Relaxed structures: F-43m GaAs(110) on R-3m KLuS2(10-14)

3 cells of GaAs(110) on 2 of KLuS2(10-14), with [1-10] along [1-210]; the film is strained by +0.9% and −1.7% in the plane and +0.1% along its normal. The learned potential PET-MAD placed the film on the substrate, for up to three pairs of terminations. DFT then relaxed up to 6 Å on each side of the interface, with the rest of the substrate held and the rest of the film rigid, and the same atoms of each slab alone.

The interface (36 As, 36 Ga, 14 K, 14 Lu and 28 S atoms), relaxed in r2SCAN+rVV10:
128
Lattice="3.9282 0 0 0 17.1076 0 0 0 56" pbc="T T F"
S 1.967 0.157 6.713
K 0.007 6.213 6.713
S 1.967 8.711 6.713
K 0.007 14.767 6.713
Lu 0.001 1.848 7.134
S 1.968 3.73 7.09
Lu 0.001 10.402 7.134
S 1.968 12.284 7.09
S 0.002 1.951 9.71
S 0.002 10.505 9.71
Lu 1.965 3.833 9.776
K 1.967 8.043 9.77
Lu 1.965 12.386 9.776
K 1.967 16.596 9.77
S 0.001 5.646 9.959
S 0.001 14.2 9.959
S 1.964 3.783 12.486
S 1.964 12.337 12.486
K 0 1.338 12.678
Lu 0 5.615 12.678
K 0 9.892 12.678
Lu 0 14.169 12.678
S 1.964 7.447 12.87
S 1.964 16 12.87
S 0 5.587 15.37
S 0 14.141 15.37
K 1.964 3.142 15.562
Lu 1.964 7.419 15.562
K 1.964 11.696 15.562
Lu 1.964 15.973 15.562
S 0 0.697 15.754
S 0 9.25 15.754
S 1.964 7.391 18.255
S 1.964 15.945 18.255
Lu 0 0.669 18.447
K 0 4.946 18.447
Lu 0 9.223 18.447
K 0 13.5 18.447
S 1.964 2.501 18.639
S 1.964 11.054 18.639
S 3.927 9.176 21.082
S 0 0.635 21.155
Lu 1.963 10.957 21.286
K 1.965 15.235 21.341
Lu 1.965 2.488 21.355
K 1.963 6.842 21.417
S 0.001 4.321 21.561
S 3.928 12.846 21.621
S 1.963 10.654 23.84
S 1.966 2.481 24.078
K 0.012 17.03 24.129
Lu 0.001 4.293 24.223
Lu 3.927 12.363 24.251
S 1.964 6.198 24.495
K 3.928 8.576 24.845
S 1.963 14.012 25.076
As 3.927 11.221 26.929
Ga 1.963 6.239 27.001
As 3.927 4.867 27.081
Ga 1.963 12.663 27.084
As 3.921 16.712 27.108
Ga 1.956 0.824 27.685
As 1.962 8.17 28.753
Ga 3.926 9.688 28.854
As 1.962 13.976 29.125
Ga 3.926 15.373 29.146
As 1.962 2.547 29.302
Ga 3.926 3.929 29.263
Ga 1.962 6.908 30.959
As 3.926 10.996 31.001
As 3.926 5.46 31.117
Ga 1.962 12.465 31.061
As 3.927 16.761 31.137
Ga 1.963 1.043 31.185
As 1.962 2.516 33.078
Ga 3.926 3.955 33.078
As 1.962 8.219 33.078
Ga 3.926 9.657 33.078
As 1.962 13.921 33.078
Ga 3.926 15.36 33.078
Ga 1.962 1.103 35.076
As 3.926 5.367 35.076
Ga 1.962 6.806 35.076
As 3.926 11.07 35.076
Ga 1.962 12.508 35.076
As 3.926 16.773 35.076
As 1.962 2.516 37.075
Ga 3.926 3.955 37.075
As 1.962 8.219 37.075
Ga 3.926 9.657 37.075
As 1.962 13.921 37.075
Ga 3.926 15.36 37.075
Ga 1.962 1.103 39.074
As 3.926 5.367 39.074
Ga 1.962 6.806 39.074
As 3.926 11.07 39.074
Ga 1.962 12.508 39.074
As 3.926 16.773 39.074
As 1.962 2.516 41.073
Ga 3.926 3.955 41.073
As 1.962 8.219 41.073
Ga 3.926 9.657 41.073
As 1.962 13.921 41.073
Ga 3.926 15.36 41.073
Ga 1.962 1.103 43.071
As 3.926 5.367 43.071
Ga 1.962 6.806 43.071
As 3.926 11.07 43.071
Ga 1.962 12.508 43.071
As 3.926 16.773 43.071
As 1.964 2.49 45.085
Ga 0 3.938 45.051
As 1.964 8.192 45.085
Ga 0 9.641 45.051
As 1.964 13.895 45.085
Ga 0 15.343 45.051
As 0.003 5.378 47.046
As 0.003 11.08 47.046
As 0.003 16.783 47.046
Ga 1.968 1.118 47.154
Ga 1.968 6.82 47.154
Ga 1.968 12.523 47.154
Ga 3.924 3.548 48.622
Ga 3.924 9.251 48.622
Ga 3.924 14.953 48.622
As 1.961 2.34 49.304
As 1.961 8.042 49.304
As 1.961 13.745 49.304

The strained slab of F-43m GaAs(110) alone (36 As and 36 Ga atoms), relaxed in r2SCAN+rVV10:
72
Lattice="3.9282 0 0 0 17.1076 0 0 0 35.84" pbc="T T F"
As 3.919 5.179 6.693
As 3.919 10.883 6.694
As 3.918 16.584 6.692
Ga 1.955 0.687 7.37
Ga 1.955 6.389 7.369
Ga 1.955 12.095 7.372
Ga 3.924 3.961 8.843
Ga 3.925 9.664 8.842
Ga 3.925 15.368 8.842
As 1.96 2.516 8.947
As 1.96 8.219 8.946
As 1.96 13.923 8.948
Ga 1.962 1.082 10.942
As 3.925 5.336 10.908
Ga 1.962 6.785 10.942
As 3.926 11.039 10.908
Ga 1.962 12.488 10.942
As 3.925 16.742 10.908
As 1.962 2.508 12.922
Ga 3.926 3.947 12.922
As 1.962 8.211 12.922
Ga 3.926 9.649 12.922
As 1.962 13.913 12.922
Ga 3.926 15.352 12.922
Ga 1.962 1.095 14.921
As 3.927 5.36 14.92
Ga 1.962 6.798 14.921
As 3.927 11.062 14.92
Ga 1.962 12.501 14.921
As 3.927 16.765 14.92
As 1.962 2.508 16.919
Ga 3.926 3.947 16.919
As 1.962 8.211 16.919
Ga 3.926 9.649 16.919
As 1.962 13.913 16.919
Ga 3.926 15.352 16.919
Ga 1.962 1.095 18.918
As 3.927 5.36 18.918
Ga 1.962 6.798 18.918
As 3.927 11.062 18.918
Ga 1.962 12.501 18.918
As 3.927 16.765 18.918
As 1.962 2.508 20.917
Ga 3.926 3.947 20.917
As 1.962 8.211 20.917
Ga 3.926 9.649 20.917
As 1.962 13.913 20.917
Ga 3.926 15.352 20.917
Ga 1.962 1.095 22.915
As 3.927 5.36 22.915
Ga 1.962 6.798 22.915
As 3.927 11.062 22.915
Ga 1.962 12.501 22.915
As 3.927 16.765 22.915
As 1.964 2.482 24.93
Ga 0.001 3.93 24.895
As 1.964 8.184 24.93
Ga 0.001 9.633 24.895
As 1.964 13.887 24.93
Ga 0.001 15.335 24.895
As 0.003 5.37 26.89
As 0.003 11.072 26.89
As 0.003 16.775 26.89
Ga 1.968 1.11 26.998
Ga 1.968 6.812 26.998
Ga 1.968 12.515 26.998
Ga 3.924 3.54 28.466
Ga 3.924 9.243 28.466
Ga 3.924 14.945 28.466
As 1.961 2.332 29.148
As 1.961 8.034 29.148
As 1.961 13.737 29.148
